Relaxed surfaces of Mo3Al2C (P4132)

Miller indices refer to the conventional cell with roughly a = 6.9 Å. A slab's termination, or an adsorbate's site, needn't be the most stable one. Unless it was free, the lattice is the bulk crystal's, which may come from another functional.

A (110) slab with C added as an adsorbate (16 Al, 9 C and 24 Mo atoms), relaxed in r2SCAN with the first 24 atoms held:
49
Lattice="6.8526 0 0 0 9.691 0 0 0 23.5301" pbc="T T F"
Al 3.83 2.314 6.185
Al 4.736 4.954 6.185
Mo 5.229 7.587 6.317
Mo 3.336 9.372 6.317
Al 5.839 0.59 6.581
Al 2.726 6.678 6.581
C 0.857 3.634 7.157
Mo 1.366 1.645 7.519
Mo 0.347 5.623 7.519
Mo 0.857 8.48 7.618
Mo 5.859 3.133 7.903
Mo 2.707 4.135 7.903
C 5.989 7.306 8.135
C 2.577 9.653 8.135
Mo 4.283 8.48 8.682
Mo 3.744 1.597 8.925
Mo 4.822 5.671 8.925
Al 6.33 0.703 9.221
Al 2.235 6.565 9.221
C 4.283 3.634 9.27
Al 1.257 2.391 9.982
Al 0.456 4.877 9.982
Mo 6.554 7.694 10.144
Mo 2.011 9.265 10.144
Mo 3.104 4.403 10.832
Mo 5.461 2.84 10.876
Al 4.682 0.027 11.05
Al 3.91 7.22 11.057
Al 2.92 1.73 11.788
C 0.83 8.542 11.758
Al 5.696 5.522 11.906
Mo 1.449 6.52 12.004
Mo 0.312 0.878 12.105
Mo 0.928 3.613 12.401
C 2.539 4.919 12.828
C 5.959 2.556 12.881
Mo 6.112 8.009 13.103
Mo 2.395 9.036 13.134
Mo 4.171 3.63 13.416
Mo 4.81 0.824 13.505
Mo 3.778 6.532 13.651
C 4.252 8.546 13.849
Al 2.33 1.848 14.36
Mo 6.741 2.775 14.69
Al 6.033 5.419 14.692
Al 0.366 0.152 14.845
Mo 1.98 4.677 14.754
Al 1.22 7.216 14.776
C 4.024 4.992 15.026

A (110) slab with C added as an adsorbate (16 Al, 9 C and 24 Mo atoms), relaxed in r2SCAN with the first 24 atoms held:
49
Lattice="6.8526 0 0 0 9.691 0 0 0 23.5301" pbc="T T F"
Al 3.83 2.314 6.185
Al 4.736 4.954 6.185
Mo 5.229 7.587 6.317
Mo 3.336 9.372 6.317
Al 5.839 0.59 6.581
Al 2.726 6.678 6.581
C 0.857 3.634 7.157
Mo 1.366 1.645 7.519
Mo 0.347 5.623 7.519
Mo 0.857 8.48 7.618
Mo 5.859 3.133 7.903
Mo 2.707 4.135 7.903
C 5.989 7.306 8.135
C 2.577 9.653 8.135
Mo 4.283 8.48 8.682
Mo 3.744 1.597 8.925
Mo 4.822 5.671 8.925
Al 6.33 0.703 9.221
Al 2.235 6.565 9.221
C 4.283 3.634 9.27
Al 1.257 2.391 9.982
Al 0.456 4.877 9.982
Mo 6.554 7.694 10.144
Mo 2.011 9.265 10.144
Mo 5.473 2.886 10.858
Mo 3.111 4.404 10.87
Al 4.676 0.022 11.04
Al 3.892 7.229 11.044
Al 2.902 1.728 11.782
Al 5.678 5.535 11.809
C 0.863 8.445 11.758
Mo 0.27 0.784 12.033
Mo 1.42 6.425 12.116
Mo 0.853 3.609 12.478
C 5.983 2.389 12.838
C 2.612 4.786 12.859
Mo 2.449 8.981 13.087
Mo 6.155 7.971 13.154
Mo 4.309 3.604 13.399
Mo 4.778 0.751 13.529
Mo 3.781 6.475 13.513
C 4.284 8.459 13.866
Al 2.349 1.851 14.348
Al 6.166 5.475 14.432
Al 0.384 0.088 14.837
Mo 6.667 2.718 14.797
Mo 1.869 4.701 14.792
Al 1.369 7.262 14.849
C 0.298 4.219 15.844

A (110) slab with O added as an adsorbate (16 Al, 8 C, 24 Mo and 1 O atoms), relaxed in r2SCAN with the first 24 atoms held:
49
Lattice="6.8526 0 0 0 9.691 0 0 0 23.5301" pbc="T T F"
Al 3.83 2.314 6.185
Al 4.736 4.954 6.185
Mo 5.229 7.587 6.317
Mo 3.336 9.372 6.317
Al 5.839 0.59 6.581
Al 2.726 6.678 6.581
C 0.857 3.634 7.157
Mo 1.366 1.645 7.519
Mo 0.347 5.623 7.519
Mo 0.857 8.48 7.618
Mo 5.859 3.133 7.903
Mo 2.707 4.135 7.903
C 5.989 7.306 8.135
C 2.577 9.653 8.135
Mo 4.283 8.48 8.682
Mo 3.744 1.597 8.925
Mo 4.822 5.671 8.925
Al 6.33 0.703 9.221
Al 2.235 6.565 9.221
C 4.283 3.634 9.27
Al 1.257 2.391 9.982
Al 0.456 4.877 9.982
Mo 6.554 7.694 10.144
Mo 2.011 9.265 10.144
Mo 5.454 2.869 10.897
Mo 3.108 4.428 10.853
Al 4.687 0.025 11.048
Al 3.895 7.232 11.044
Al 2.907 1.705 11.792
Al 5.689 5.547 11.842
C 0.842 8.491 11.771
Mo 0.287 0.813 12.07
Mo 1.415 6.477 12.057
Mo 0.942 3.622 12.407
C 6.018 2.499 12.881
C 2.584 4.896 12.865
Mo 2.43 8.985 13.116
Mo 6.172 7.96 13.189
Mo 4.212 3.627 13.345
Mo 4.829 0.804 13.518
Mo 3.785 6.513 13.535
C 4.297 8.509 13.819
Al 2.373 1.853 14.389
Al 6.036 5.485 14.548
Mo 6.69 2.7 14.735
Mo 1.815 4.55 14.701
Al 0.403 0.115 14.841
Al 1.377 7.211 14.83
O 6.831 4.426 15.766

A (110) slab with O added as an adsorbate (16 Al, 8 C, 24 Mo and 1 O atoms), relaxed in r2SCAN with the first 24 atoms held:
49
Lattice="6.8526 0 0 0 9.691 0 0 0 23.5301" pbc="T T F"
Al 3.83 2.314 6.185
Al 4.736 4.954 6.185
Mo 5.229 7.587 6.317
Mo 3.336 9.372 6.317
Al 5.839 0.59 6.581
Al 2.726 6.678 6.581
C 0.857 3.634 7.157
Mo 1.366 1.645 7.519
Mo 0.347 5.623 7.519
Mo 0.857 8.48 7.618
Mo 5.859 3.133 7.903
Mo 2.707 4.135 7.903
C 5.989 7.306 8.135
C 2.577 9.653 8.135
Mo 4.283 8.48 8.682
Mo 3.744 1.597 8.925
Mo 4.822 5.671 8.925
Al 6.33 0.703 9.221
Al 2.235 6.565 9.221
C 4.283 3.634 9.27
Al 1.257 2.391 9.982
Al 0.456 4.877 9.982
Mo 6.554 7.694 10.144
Mo 2.011 9.265 10.144
Mo 5.445 2.86 10.892
Mo 3.115 4.428 10.865
Al 4.693 0.022 11.035
Al 3.876 7.239 11.047
Al 2.913 1.7 11.754
Al 5.662 5.553 11.798
C 0.847 8.507 11.779
Mo 0.305 0.848 12.138
Mo 1.399 6.462 12.087
Mo 0.919 3.637 12.372
C 6.019 2.539 12.909
C 2.588 4.884 12.886
Mo 6.14 7.977 13.148
Mo 2.39 8.974 13.204
Mo 4.232 3.625 13.365
Mo 4.803 0.815 13.451
Mo 3.788 6.515 13.52
C 4.283 8.518 13.82
Al 2.379 1.829 14.291
Al 6.124 5.401 14.427
Mo 1.744 4.472 14.674
Mo 6.675 2.655 14.807
Al 1.314 7.087 14.849
Al 0.401 9.641 14.908
O 6.783 1.218 16.044

A (110) slab (16 Al, 8 C and 24 Mo atoms), relaxed in r2SCAN with the first 24 atoms held:
48
Lattice="6.8526 0 0 0 9.691 0 0 0 23.5301" pbc="T T F"
Al 3.83 2.314 6.185
Al 4.736 4.954 6.185
Mo 5.229 7.587 6.317
Mo 3.336 9.372 6.317
Al 5.839 0.59 6.581
Al 2.726 6.678 6.581
C 0.857 3.634 7.157
Mo 1.366 1.645 7.519
Mo 0.347 5.623 7.519
Mo 0.857 8.48 7.618
Mo 5.859 3.133 7.903
Mo 2.707 4.135 7.903
C 5.989 7.306 8.135
C 2.577 9.653 8.135
Mo 4.283 8.48 8.682
Mo 3.744 1.597 8.925
Mo 4.822 5.671 8.925
Al 6.33 0.703 9.221
Al 2.235 6.565 9.221
C 4.283 3.634 9.27
Al 1.257 2.391 9.982
Al 0.456 4.877 9.982
Mo 6.554 7.694 10.144
Mo 2.011 9.265 10.144
Mo 5.434 2.854 10.898
Mo 3.126 4.425 10.874
Al 4.684 0.034 11.046
Al 3.884 7.237 11.046
Al 2.902 1.714 11.808
Al 5.663 5.544 11.815
C 0.848 8.495 11.759
Mo 0.309 0.834 12.112
Mo 1.397 6.455 12.087
Mo 0.908 3.637 12.358
C 6.012 2.509 12.901
C 2.577 4.86 12.887
Mo 6.133 7.974 13.128
Mo 2.424 8.973 13.132
Mo 4.235 3.63 13.408
Mo 4.803 0.79 13.504
Mo 3.783 6.508 13.519
C 4.286 8.501 13.861
Al 2.387 1.819 14.436
Al 6.12 5.42 14.469
Mo 6.714 2.711 14.731
Mo 1.761 4.491 14.692
Al 1.299 7.139 14.835
Al 0.397 0.093 14.854
